Relaxed structures from a DFT study of an O vacancy holding one H in amorphous In-Ga oxide (In:Ga = 1:2)

They can include metastable forms and reference structures, such as a clean host or a free molecule. Learned potentials proposed many of the starting structures, and made any amorphous part.

A periodic cell (Ga48HIn24O107, charge +1), relaxed in r2SCAN:
180
Lattice="13.0972 0 0 0 13.0972 0 0 0 13.0972" pbc="T T T"
O 10.589 9.376 0.06
O 0.761 6.028 0.206
O 0.338 10.624 0.256
Ga 10.245 11.19 0.319
O 8.348 10.862 0.435
Ga 13.067 1.887 0.527
O 2.896 8.799 0.581
O 11.171 12.776 0.632
In 4.6 0.273 0.929
Ga 2.74 3.394 0.851
O 3.494 5.377 0.932
O 5.75 11.591 0.943
Ga 8.399 6.067 0.974
O 6.659 5.768 1.146
O 6.322 1.538 1.274
O 12.809 8.206 1.289
O 0.723 0.504 1.424
Ga 11.074 4.191 1.354
O 3.212 1.679 1.519
O 11.55 2.437 1.502
O 9.05 7.771 1.633
O 9.315 4.622 1.752
In 10.038 1.02 1.889
Ga 0.012 6.482 1.94
In 12.834 11.817 1.923
Ga 7.048 10.84 2.034
In 10.961 8.71 2.27
O 10.954 10.825 2.285
O 3.261 12.232 2.307
In 1.776 8.88 2.392
O 6.794 9.044 2.415
O 12.473 4.818 2.451
Ga 2.121 0.584 2.631
O 2.354 3.911 2.675
Ga 3.039 5.635 2.719
O 1.643 6.849 2.791
Ga 6.776 2.09 2.924
O 8.254 11.832 3.225
O 8.536 1.579 3.257
Ga 8.217 8.212 3.332
O 3.597 9.39 3.256
O 0.667 10.312 3.301
O 6.755 3.833 3.414
Ga 8.444 4.617 3.449
O 11.724 7.141 3.405
O 10.916 0.121 3.598
O 4.502 6.256 3.635
Ga 3.948 11.152 3.615
O 5.765 11.177 3.727
O 8.395 6.378 3.82
In 5.217 8.241 3.754
Ga 10.056 11.464 3.841
O 0.485 12.821 3.832
O 9.627 9.336 3.986
O 5.884 0.921 4.073
O 0.307 2.594 4.238
Ga 13.007 4.388 4.178
O 2.642 1.217 4.29
Ga 2.237 3.075 4.403
Ga 6.899 12.415 4.403
Ga 12.377 1.048 4.604
O 9.607 3.864 4.583
Ga 1.093 11.364 4.779
Ga 9.207 2.072 4.912
O 4.078 3.209 4.872
In 5.421 4.756 4.876
O 7.033 8.084 4.864
Ga 4.318 1.388 5.015
O 1.591 4.803 4.968
Ga 11.241 6.791 5.131
O 2.937 11.524 5.156
O 10.963 2.019 5.473
O 11.919 5.091 5.491
O 10.63 11.367 5.65
Ga 7.982 6.607 5.746
O 4.88 9.064 5.78
O 7.158 4.993 5.964
O 2.083 7.893 6.034
O 9.694 7.171 6.073
O 11.983 8.213 6.098
O 7.286 12.606 6.136
Ga 10.845 3.745 6.245
In 10.041 9.343 6.194
O 8.021 2.059 6.288
O 0.601 10.537 6.333
O 12.866 0.406 6.36
O 4.503 5.835 6.432
O 4.588 0.317 6.507
In 2.473 5.827 6.546
Ga 0.531 8.712 6.537
Ga 6.584 9.062 6.492
O 8.093 10.125 6.513
Ga 6.47 1.041 6.931
Ga 3.52 8.751 6.906
Ga 3.389 12.05 6.922
Ga 11.338 12.543 6.924
O 2.301 2.403 7.007
O 5.753 2.757 7.031
Ga 7.581 3.668 7.322
O 9.447 4.394 7.272
O 7.196 7.504 7.349
Ga 1.069 1.185 7.533
Ga 7.473 11.479 7.686
O 10.363 0.742 7.784
O 11.901 3.285 7.838
O 1.923 12.662 7.836
O 3.371 10.372 7.859
In 3.997 2.798 8.146
O 1.449 5.203 8.244
O 6.196 10.146 8.187
In 5.555 6.211 8.273
O 3.64 7.553 8.314
O 10.113 9.157 8.303
O 11.693 5.961 8.405
O 11.904 11.621 8.426
O 6.635 0.01 8.493
O 0.678 8.784 8.459
In 0.757 11.003 8.45
Ga 12.875 4.596 8.705
O 7.239 5.011 8.732
Ga 9.89 5.381 8.707
Ga 11.493 1.757 8.872
O 7.88 2.609 8.958
O 4.205 4.733 8.993
In 8.197 8.314 9.121
O 8.742 11.731 9.063
In 8.711 0.781 9.178
O 0.195 1.435 9.194
In 11.648 7.884 9.223
Ga 4.802 10.502 9.354
O 4.055 12.232 9.582
O 9.658 6.94 9.701
In 10.49 10.756 9.742
O 4.816 1.806 9.756
Ga 2.574 4.896 9.776
O 6.441 7.429 9.808
In 2.295 8.122 9.785
Ga 5.644 0.157 10.204
O 2.418 3.127 10.213
Ga 7.779 3.981 10.176
H 1.407 11.411 10.247
O 10.371 1.466 10.305
O 9.616 4.478 10.355
O 13.025 4.075 10.507
O 11.969 9.537 10.451
O 4.163 9.216 10.61
O 1.923 6.269 10.774
O 8.684 9.549 10.808
O 5.989 11.284 10.814
Ga 2.647 12.389 10.766
Ga 0.813 2.258 10.883
O 7.476 0.435 10.976
O 11.912 6.827 11.241
Ga 5.47 7.886 11.206
O 2.225 0.938 11.349
Ga 3.772 2.1 11.264
In 7.99 11.496 11.31
Ga 10.194 5.913 11.438
O 1.377 8.788 11.52
O 10.109 11.956 11.564
O 6.955 3.725 11.795
O 4.501 6.489 11.793
O 12.482 1.418 11.943
Ga 12.923 5.29 11.92
O 5.02 0.735 12.024
Ga 10.709 0.72 11.977
In 12.449 8.775 12.326
O 3.159 11.407 12.306
O 8.809 6.646 12.366
In 7.23 1.786 12.534
O 6.334 8.826 12.526
In 5.014 10.43 12.51
O 4.068 3.356 12.577
In 2.623 6.85 12.746
Ga 1.941 10.099 12.701
O 11.257 4.909 12.784
In 8.493 8.725 12.784
In 5.414 4.932 12.9
O 1.137 3.156 12.97
O 9.249 1.386 13.066

A periodic cell (Ga48HIn24O107, charge +1), relaxed in HSE06:
180
Lattice="13.0972 0 0 0 13.0972 0 0 0 13.0972" pbc="T T T"
O 10.584 9.389 0.066
O 0.759 6.009 0.195
O 0.342 10.615 0.25
Ga 10.24 11.195 0.316
O 8.348 10.869 0.428
Ga 13.071 1.872 0.536
O 2.836 8.743 0.576
O 11.17 12.767 0.64
Ga 2.751 3.381 0.85
In 4.626 0.287 0.933
O 3.494 5.364 0.923
O 5.756 11.598 0.942
Ga 8.398 6.085 0.987
O 6.67 5.732 1.128
O 6.342 1.546 1.261
O 12.778 8.186 1.268
O 0.716 0.493 1.447
Ga 11.069 4.193 1.358
O 3.222 1.669 1.515
O 11.553 2.442 1.496
O 9.044 7.789 1.637
O 9.32 4.644 1.764
In 10.06 1.02 1.895
Ga 0.012 6.481 1.93
In 12.849 11.796 1.914
Ga 7.043 10.844 2.043
In 10.957 8.714 2.268
O 10.975 10.825 2.303
O 3.282 12.239 2.299
In 1.797 8.856 2.401
O 6.794 9.053 2.436
O 12.456 4.832 2.461
Ga 2.136 0.575 2.622
O 2.373 3.914 2.669
Ga 3.05 5.637 2.702
O 1.641 6.838 2.784
Ga 6.788 2.094 2.917
O 8.551 1.6 3.241
O 3.623 9.38 3.234
O 8.254 11.831 3.234
Ga 8.221 8.223 3.342
O 0.71 10.31 3.271
O 6.751 3.829 3.42
Ga 8.431 4.624 3.45
O 11.732 7.166 3.409
O 10.897 0.134 3.619
O 4.504 6.258 3.631
Ga 3.953 11.143 3.596
O 5.765 11.195 3.718
O 8.354 6.383 3.808
In 5.229 8.235 3.764
Ga 10.061 11.465 3.847
O 0.467 12.803 3.846
O 9.63 9.343 3.985
O 5.894 0.93 4.066
O 0.307 2.591 4.225
Ga 12.997 4.38 4.182
O 2.65 1.225 4.274
Ga 2.24 3.077 4.378
Ga 6.897 12.422 4.404
Ga 12.378 1.048 4.614
O 9.587 3.878 4.591
Ga 1.098 11.348 4.765
Ga 9.21 2.083 4.903
O 4.075 3.212 4.873
In 5.409 4.76 4.877
O 7.037 8.093 4.873
Ga 4.324 1.394 5.012
O 1.58 4.784 4.973
Ga 11.25 6.806 5.128
O 2.939 11.513 5.132
O 10.964 2.047 5.47
O 11.906 5.096 5.483
Ga 7.975 6.612 5.744
O 10.63 11.361 5.659
O 4.884 9.039 5.784
O 7.139 5.003 5.96
O 9.688 7.187 6.036
O 2.075 7.875 6.068
O 11.982 8.212 6.118
O 7.285 12.602 6.137
Ga 10.826 3.764 6.246
In 10.032 9.342 6.198
O 8.018 2.065 6.272
O 0.613 10.527 6.32
O 12.854 0.427 6.377
O 4.481 5.824 6.437
O 4.596 0.3 6.481
In 2.459 5.807 6.541
Ga 6.587 9.062 6.502
O 8.095 10.124 6.526
Ga 0.528 8.71 6.559
Ga 6.481 1.036 6.929
Ga 3.524 8.74 6.909
Ga 3.39 12.043 6.891
Ga 11.341 12.538 6.929
O 5.752 2.738 7.033
O 2.325 2.385 7.05
Ga 7.571 3.67 7.309
O 9.431 4.426 7.269
O 7.195 7.504 7.357
Ga 1.081 1.176 7.547
Ga 7.476 11.482 7.69
O 10.367 0.731 7.793
O 3.396 10.377 7.835
O 1.925 12.646 7.811
O 11.859 3.311 7.865
In 4.018 2.799 8.158
O 1.441 5.19 8.239
O 6.198 10.156 8.182
In 5.538 6.213 8.276
O 3.656 7.573 8.332
O 10.099 9.15 8.307
O 11.694 5.97 8.433
In 0.762 11.009 8.437
O 11.91 11.606 8.423
O 6.648 0.018 8.496
O 0.693 8.813 8.469
Ga 12.87 4.598 8.717
O 7.185 4.983 8.726
Ga 9.903 5.37 8.718
Ga 11.491 1.758 8.868
O 7.905 2.609 8.941
O 4.186 4.731 8.981
In 8.188 8.303 9.132
O 8.748 11.741 9.066
In 8.716 0.785 9.186
O 0.194 1.458 9.192
In 11.613 7.882 9.242
Ga 4.8 10.505 9.337
O 4.06 12.225 9.595
O 9.642 6.932 9.697
In 10.487 10.756 9.73
O 4.811 1.805 9.767
Ga 2.562 4.893 9.771
O 6.432 7.428 9.808
In 2.302 8.137 9.785
Ga 5.646 0.16 10.208
Ga 7.762 3.972 10.16
H 1.41 11.408 10.235
O 10.377 1.457 10.304
O 2.416 3.14 10.255
O 9.592 4.489 10.361
O 13.033 4.091 10.519
O 11.925 9.518 10.458
O 4.177 9.227 10.604
O 1.959 6.29 10.759
O 8.672 9.553 10.804
O 6.015 11.298 10.796
Ga 2.66 12.379 10.781
Ga 0.818 2.258 10.897
O 7.478 0.445 10.986
Ga 5.47 7.896 11.21
O 2.224 0.93 11.337
Ga 3.769 2.09 11.275
O 11.885 6.828 11.253
In 8.007 11.505 11.295
Ga 10.171 5.918 11.446
O 1.352 8.811 11.485
O 10.114 11.956 11.56
O 6.956 3.705 11.782
O 4.521 6.497 11.819
Ga 12.886 5.3 11.925
O 4.993 0.704 12.022
Ga 10.716 0.717 11.977
O 12.485 1.415 11.951
In 12.441 8.791 12.327
O 3.162 11.367 12.299
O 8.81 6.671 12.383
In 7.272 1.794 12.541
O 6.334 8.85 12.517
In 5.05 10.474 12.478
O 4.089 3.341 12.59
In 2.623 6.816 12.738
Ga 1.94 10.07 12.694
O 11.236 4.906 12.785
In 8.493 8.744 12.783
In 5.42 4.922 12.891
O 1.151 3.125 12.986
O 9.269 1.382 13.076

A periodic cell (Ga48HIn24O107, net moment 1 μB), relaxed in r2SCAN:
180
Lattice="13.0972 0 0 0 13.0972 0 0 0 13.0972" pbc="T T T"
O 10.59 9.355 0.038
O 0.735 6.148 0.143
Ga 10.257 11.166 0.323
O 8.345 10.864 0.464
Ga 0.028 1.945 0.559
O 3.259 8.667 0.551
O 11.231 12.741 0.616
O 0.653 10.595 0.742
In 4.622 0.241 0.949
Ga 2.78 3.448 0.898
O 3.481 5.382 0.894
O 5.679 11.498 0.91
Ga 8.438 6.061 0.978
O 6.388 1.479 1.201
O 6.709 5.713 1.169
O 12.72 8.21 1.262
Ga 11.122 4.208 1.419
O 0.705 0.562 1.514
O 3.237 1.706 1.518
O 11.616 2.46 1.582
O 9.014 7.783 1.626
O 9.348 4.621 1.769
In 10.147 1.007 1.914
Ga 0.053 6.547 1.959
In 1.768 9.171 2.037
Ga 7.02 10.848 2.013
In 12.797 11.876 2.133
In 10.925 8.709 2.269
O 10.904 10.815 2.277
O 6.75 9.054 2.392
O 3.304 12.301 2.367
O 12.571 4.844 2.45
Ga 2.147 0.633 2.662
O 2.422 3.993 2.725
Ga 3.018 5.766 2.666
O 1.696 7.051 2.654
Ga 6.803 2.048 2.883
O 8.578 1.561 3.218
O 3.537 9.48 3.192
O 8.237 11.834 3.237
Ga 8.161 8.215 3.316
O 6.748 3.791 3.376
Ga 8.418 4.615 3.439
O 11.652 7.094 3.354
O 0.623 10.266 3.425
O 11.035 0.044 3.565
O 4.519 6.31 3.568
In 5.141 8.316 3.726
Ga 3.932 11.189 3.677
O 5.758 11.171 3.748
O 8.366 6.378 3.797
Ga 10.023 11.422 3.852
O 0.568 12.838 3.937
O 5.893 0.911 4.045
O 9.582 9.332 3.981
Ga 13.045 4.421 4.201
O 2.68 1.292 4.3
O 0.346 2.629 4.301
Ga 2.28 3.149 4.446
Ga 6.892 12.395 4.433
O 9.594 3.869 4.564
Ga 12.431 1.058 4.655
In 5.405 4.822 4.811
O 6.986 8.082 4.837
Ga 9.196 2.082 4.889
Ga 1.114 11.31 4.858
Ga 4.35 1.418 5.03
O 4.11 3.246 4.955
O 1.607 4.873 5.005
Ga 11.201 6.787 5.094
O 2.951 11.543 5.228
O 10.957 2.015 5.427
O 11.898 5.097 5.474
Ga 7.948 6.613 5.72
O 10.604 11.362 5.66
O 4.86 9.097 5.765
O 7.145 4.98 5.912
O 2.067 7.967 6.017
O 11.94 8.252 5.979
O 9.666 7.151 6.064
O 7.991 2.053 6.238
Ga 10.841 3.74 6.223
In 10.018 9.33 6.19
O 7.272 12.591 6.167
O 12.83 0.421 6.417
O 4.512 5.912 6.381
O 0.584 10.544 6.433
O 4.607 0.345 6.524
Ga 0.474 8.713 6.53
Ga 6.562 9.067 6.476
O 8.072 10.127 6.484
In 2.479 5.937 6.593
Ga 3.506 8.797 6.916
Ga 6.475 1.034 6.955
O 2.305 2.385 7.044
Ga 3.41 12.073 7.004
Ga 11.337 12.493 6.97
O 5.769 2.748 7.082
O 9.423 4.358 7.245
Ga 7.563 3.654 7.285
O 7.179 7.502 7.318
Ga 1.08 1.153 7.553
Ga 7.483 11.453 7.714
O 10.328 0.721 7.772
O 11.891 3.267 7.81
O 3.513 10.399 7.875
O 1.908 12.643 7.872
In 3.998 2.809 8.159
O 1.422 5.19 8.227
In 5.544 6.235 8.234
O 3.542 7.553 8.298
O 10.078 9.158 8.299
O 6.255 10.102 8.259
O 11.641 5.913 8.357
O 0.486 8.544 8.425
O 6.657 0.02 8.524
O 11.878 11.598 8.494
In 0.763 10.963 8.588
Ga 12.852 4.589 8.69
O 7.221 4.988 8.69
Ga 9.847 5.372 8.67
Ga 11.469 1.741 8.83
O 7.905 2.577 8.944
O 4.186 4.766 8.927
In 8.174 8.336 9.105
O 8.728 11.72 9.1
In 8.718 0.745 9.236
O 0.168 1.434 9.183
In 11.62 7.846 9.169
Ga 4.839 10.528 9.442
O 4.05 12.288 9.555
Ga 2.576 5.014 9.736
O 9.618 6.919 9.674
O 4.848 1.873 9.819
O 6.449 7.401 9.776
In 2.202 8.296 9.795
In 10.455 10.715 9.808
Ga 7.764 3.967 10.129
Ga 5.679 0.177 10.197
O 2.411 3.248 10.232
O 10.405 1.425 10.314
O 9.607 4.437 10.319
O 13.002 4.036 10.494
O 11.884 9.429 10.521
O 4.15 9.184 10.616
O 1.949 6.392 10.734
Ga 0.783 2.257 10.807
O 8.654 9.554 10.818
O 5.912 11.32 10.872
O 7.419 0.476 11.082
H 0.722 11.669 11.088
Ga 3.188 12.679 11.142
O 11.906 6.675 11.179
Ga 5.468 7.876 11.162
Ga 3.724 2.252 11.25
O 2.178 1.064 11.357
Ga 10.201 5.832 11.417
In 7.875 11.46 11.409
O 10.05 11.96 11.594
O 4.544 6.426 11.721
O 1.307 8.884 11.655
O 7.004 3.757 11.788
O 4.665 0.543 11.959
Ga 10.789 0.685 11.983
O 12.516 1.472 11.982
Ga 12.952 5.152 11.989
Ga 1.338 10.693 12.171
In 12.389 8.462 12.299
O 8.868 6.622 12.374
O 3.071 11.345 12.362
O 6.336 8.796 12.497
In 7.466 1.908 12.583
O 4.159 3.33 12.645
In 2.665 6.904 12.701
O 11.267 4.835 12.806
In 8.479 8.707 12.773
In 4.666 10.057 12.84
In 5.436 4.966 12.909
O 9.4 1.446 13.095
O 1.128 3.301 13.058

A periodic cell (Ga48HIn24O107, net moment 1 μB), relaxed in HSE06:
180
Lattice="13.0972 0 0 0 13.0972 0 0 0 13.0972" pbc="T T T"
O 9.402 1.443 0.005
O 10.58 9.378 0.045
O 0.757 6.106 0.138
Ga 10.245 11.179 0.323
O 3.234 8.651 0.522
O 8.338 10.873 0.459
Ga 0.031 1.921 0.568
O 11.223 12.738 0.627
O 0.666 10.57 0.743
In 4.645 0.235 0.945
Ga 2.798 3.428 0.895
O 3.498 5.372 0.887
O 5.67 11.481 0.915
Ga 8.439 6.081 0.987
O 6.723 5.681 1.145
O 6.401 1.472 1.198
O 12.682 8.175 1.225
Ga 11.121 4.214 1.405
O 0.703 0.545 1.54
O 3.264 1.692 1.52
O 11.613 2.467 1.564
O 9.011 7.802 1.628
O 9.36 4.647 1.776
In 10.158 1.015 1.918
Ga 0.059 6.542 1.939
In 1.791 9.156 2.033
Ga 7.013 10.848 2.025
In 12.819 11.848 2.133
In 10.924 8.714 2.266
O 10.93 10.817 2.298
O 6.75 9.059 2.413
O 3.318 12.297 2.359
O 12.549 4.861 2.457
Ga 2.17 0.626 2.646
Ga 3.033 5.766 2.647
O 1.702 7.046 2.626
O 2.433 3.998 2.71
Ga 6.807 2.05 2.879
O 8.585 1.581 3.208
O 3.573 9.466 3.161
O 8.235 11.832 3.244
Ga 8.166 8.225 3.326
O 6.745 3.789 3.379
Ga 8.408 4.62 3.433
O 11.671 7.127 3.363
O 0.665 10.255 3.409
O 10.998 0.068 3.586
O 4.515 6.307 3.582
In 5.153 8.303 3.744
Ga 3.937 11.177 3.661
O 5.758 11.188 3.742
O 8.324 6.381 3.783
Ga 10.029 11.434 3.856
O 5.898 0.92 4.046
O 9.585 9.339 3.978
O 0.528 12.809 3.956
Ga 13.03 4.413 4.2
O 2.675 1.292 4.285
O 0.34 2.626 4.283
Ga 2.277 3.149 4.411
Ga 6.891 12.403 4.432
O 9.573 3.883 4.572
Ga 12.426 1.058 4.666
In 5.394 4.813 4.82
O 6.992 8.093 4.847
Ga 9.197 2.094 4.883
O 4.103 3.24 4.936
Ga 1.116 11.293 4.854
Ga 4.344 1.417 5.026
O 1.593 4.855 5.001
Ga 11.21 6.804 5.09
O 2.952 11.53 5.206
O 10.955 2.043 5.427
O 11.886 5.103 5.464
Ga 7.94 6.616 5.717
O 10.606 11.36 5.667
O 4.862 9.061 5.774
O 7.126 4.989 5.913
O 9.658 7.168 6.025
O 11.934 8.251 6.008
O 2.059 7.945 6.053
O 7.991 2.059 6.229
Ga 10.825 3.757 6.227
In 10.009 9.333 6.189
O 7.273 12.589 6.164
O 12.82 0.448 6.437
O 4.488 5.879 6.399
O 0.6 10.525 6.43
O 4.611 0.327 6.498
Ga 6.564 9.066 6.491
O 8.072 10.126 6.496
In 2.464 5.914 6.581
Ga 0.47 8.702 6.556
Ga 6.482 1.03 6.947
Ga 3.507 8.785 6.927
Ga 3.409 12.064 6.978
Ga 11.339 12.494 6.974
O 2.332 2.372 7.09
O 5.766 2.733 7.077
O 9.411 4.39 7.245
Ga 7.556 3.657 7.278
O 7.178 7.498 7.325
Ga 1.093 1.152 7.572
Ga 7.482 11.457 7.716
O 10.336 0.716 7.785
O 11.858 3.289 7.833
O 1.908 12.633 7.846
O 3.531 10.402 7.854
In 4.021 2.814 8.173
O 1.423 5.179 8.223
In 5.53 6.232 8.24
O 3.554 7.566 8.319
O 10.064 9.153 8.298
O 6.251 10.114 8.25
O 11.648 5.921 8.386
O 0.479 8.529 8.443
O 6.667 0.03 8.519
O 11.881 11.587 8.488
In 0.767 10.972 8.579
Ga 12.854 4.589 8.698
O 7.175 4.964 8.691
Ga 9.866 5.364 8.683
Ga 11.472 1.744 8.832
O 7.927 2.579 8.931
O 4.181 4.762 8.94
In 8.173 8.324 9.112
O 8.731 11.733 9.097
In 8.723 0.751 9.239
O 0.173 1.467 9.188
In 11.608 7.859 9.165
Ga 4.841 10.534 9.438
O 4.046 12.281 9.565
Ga 2.57 5.011 9.736
O 9.615 6.917 9.67
O 4.84 1.864 9.827
O 6.441 7.408 9.769
In 2.202 8.301 9.797
In 10.446 10.724 9.794
Ga 7.754 3.958 10.119
Ga 5.683 0.17 10.193
O 10.408 1.421 10.314
O 2.408 3.263 10.277
O 9.588 4.455 10.327
O 13.01 4.058 10.505
O 11.843 9.431 10.517
O 4.156 9.193 10.614
O 1.972 6.404 10.727
Ga 0.792 2.268 10.835
O 8.639 9.558 10.816
O 5.938 11.341 10.84
O 7.425 0.483 11.082
H 0.742 11.685 11.105
O 11.884 6.704 11.19
Ga 5.467 7.885 11.157
Ga 3.197 12.67 11.15
O 2.188 1.055 11.343
Ga 3.723 2.245 11.259
Ga 10.176 5.856 11.417
In 7.882 11.467 11.396
O 1.279 8.895 11.628
O 10.048 11.964 11.592
O 4.564 6.432 11.736
O 7.008 3.732 11.777
O 4.666 0.533 11.965
Ga 10.785 0.688 11.986
O 12.517 1.463 11.99
Ga 12.916 5.204 11.964
Ga 1.352 10.684 12.174
In 12.368 8.5 12.288
O 8.865 6.653 12.386
O 3.085 11.327 12.358
O 6.329 8.806 12.494
In 7.478 1.902 12.585
O 4.179 3.319 12.651
In 2.675 6.872 12.696
O 11.253 4.856 12.799
In 8.474 8.729 12.774
In 5.446 4.956 12.894
In 4.657 10.037 12.864
O 1.161 3.237 13.072

A periodic cell (Ga48HIn24O107, charge -1), relaxed in r2SCAN:
180
Lattice="13.0972 0 0 0 13.0972 0 0 0 13.0972" pbc="T T T"
O 10.589 9.381 0.055
O 0.703 6.086 0.152
O 0.331 10.672 0.28
Ga 10.262 11.202 0.311
O 8.364 10.887 0.429
Ga 13.058 1.915 0.55
O 2.903 8.834 0.626
O 11.176 12.793 0.632
In 4.577 0.273 0.91
Ga 2.727 3.423 0.872
O 3.403 5.466 0.891
O 5.749 11.602 0.935
Ga 8.38 6.082 0.984
O 6.642 5.777 1.182
O 6.329 1.512 1.291
O 12.812 8.247 1.31
Ga 11.065 4.203 1.385
O 0.7 0.547 1.481
O 3.206 1.695 1.523
O 11.526 2.442 1.514
O 9.004 7.798 1.603
O 9.294 4.624 1.75
In 10.024 1.021 1.881
Ga 13.066 6.482 1.899
Ga 7.053 10.866 2.015
In 12.839 11.834 1.956
In 10.934 8.731 2.243
O 10.946 10.845 2.284
O 3.253 12.261 2.317
O 12.545 4.764 2.418
In 1.751 8.879 2.405
O 6.772 9.077 2.411
Ga 2.124 0.613 2.653
O 2.393 3.94 2.7
Ga 3.001 5.692 2.687
O 1.564 6.852 2.827
Ga 6.77 2.094 2.928
O 11.515 6.978 3.19
O 8.241 11.847 3.231
O 8.538 1.604 3.25
Ga 8.194 8.22 3.308
O 3.567 9.408 3.28
O 0.656 10.323 3.313
O 6.73 3.842 3.401
Ga 8.421 4.615 3.447
O 10.905 0.132 3.599
O 4.48 6.296 3.599
Ga 3.917 11.169 3.623
In 5.204 8.277 3.743
O 5.737 11.188 3.738
O 8.418 6.383 3.801
Ga 10.055 11.485 3.846
O 9.598 9.343 3.944
O 0.472 12.811 3.876
O 5.891 0.928 4.08
Ga 13.035 4.405 4.179
O 2.648 1.246 4.302
O 0.326 2.607 4.262
Ga 2.25 3.112 4.449
Ga 6.881 12.411 4.417
Ga 12.39 1.057 4.632
O 9.592 3.873 4.576
O 7.035 8.068 4.839
Ga 1.05 11.329 4.835
Ga 9.214 2.079 4.91
O 4.096 3.229 4.868
In 5.387 4.809 4.851
Ga 4.33 1.418 5.018
O 1.593 4.832 5.01
Ga 11.154 6.77 4.976
O 2.904 11.537 5.157
O 11.893 5.115 5.446
O 10.97 2.038 5.458
O 11.943 8.338 5.606
O 10.649 11.365 5.65
Ga 7.979 6.603 5.732
O 4.902 9.023 5.769
O 7.144 4.989 5.926
O 2.072 8.008 5.951
O 9.7 7.141 6.062
In 10.049 9.328 6.144
O 7.292 12.592 6.146
O 8.007 2.034 6.27
Ga 10.865 3.754 6.258
O 12.892 0.416 6.38
O 4.459 5.816 6.435
O 8.095 10.13 6.443
O 0.575 10.488 6.386
O 4.624 0.327 6.474
Ga 0.395 8.648 6.467
Ga 6.596 9.057 6.479
In 2.416 5.981 6.591
Ga 6.458 1.022 6.949
Ga 3.501 8.823 6.89
Ga 3.41 12.089 6.894
O 2.361 2.334 6.996
O 5.748 2.749 7.041
Ga 11.431 12.469 6.959
Ga 7.547 3.648 7.288
O 9.413 4.316 7.261
O 7.19 7.489 7.325
Ga 1.123 1.135 7.564
Ga 7.522 11.458 7.685
O 10.422 0.691 7.779
O 11.951 3.22 7.788
O 3.726 10.473 7.754
O 1.952 12.613 7.852
In 3.989 2.865 8.163
O 1.456 5.056 8.194
O 0.281 7.954 8.17
In 5.522 6.25 8.252
O 3.526 7.587 8.274
O 10.091 9.148 8.26
O 6.368 10.059 8.307
O 11.542 5.787 8.452
O 12.019 11.594 8.466
O 6.629 13.072 8.499
In 0.903 10.85 8.608
Ga 12.858 4.564 8.694
O 7.222 4.999 8.698
Ga 9.746 5.315 8.724
Ga 11.559 1.713 8.851
O 7.845 2.588 8.943
O 4.224 4.778 9.029
O 8.806 11.743 9.04
In 8.139 8.375 9.105
In 8.752 0.795 9.153
O 0.264 1.46 9.223
In 11.547 7.765 9.191
Ga 4.853 10.545 9.362
In 1.94 8.354 9.587
O 9.547 6.915 9.672
In 10.558 10.729 9.712
O 4.044 12.256 9.711
O 4.838 1.851 9.759
Ga 2.562 5.001 9.752
O 6.424 7.404 9.801
Ga 5.65 0.18 10.219
Ga 7.678 3.954 10.167
O 10.417 1.468 10.284
O 2.454 3.23 10.26
O 9.51 4.444 10.392
O 11.989 9.445 10.414
O 13.014 4.066 10.516
H 1.219 11.814 10.542
O 1.872 6.408 10.651
O 4.235 9.307 10.66
O 8.718 9.567 10.797
O 6.051 11.346 10.825
O 7.524 0.475 10.949
Ga 0.862 2.308 10.918
Ga 2.606 12.467 10.873
O 11.82 6.795 11.239
Ga 5.43 7.916 11.172
Ga 3.823 2.191 11.277
In 8.048 11.531 11.277
Ga 10.126 5.884 11.433
O 2.304 1.065 11.457
O 10.162 11.954 11.549
O 1.38 8.76 11.637
O 6.883 3.73 11.798
O 4.471 6.518 11.779
Ga 12.856 5.288 11.91
Ga 10.732 0.733 11.97
O 5.099 0.812 12.042
O 12.504 1.437 11.961
In 12.448 8.771 12.324
O 8.767 6.644 12.369
O 3.184 11.47 12.41
In 7.205 1.788 12.535
O 6.348 8.818 12.508
In 5.033 10.446 12.473
O 4.09 3.389 12.646
In 2.553 6.959 12.625
Ga 1.949 10.146 12.748
O 11.212 4.883 12.794
In 8.478 8.738 12.758
In 5.368 5.009 12.926
O 1.115 3.203 13.011
O 9.245 1.385 13.051
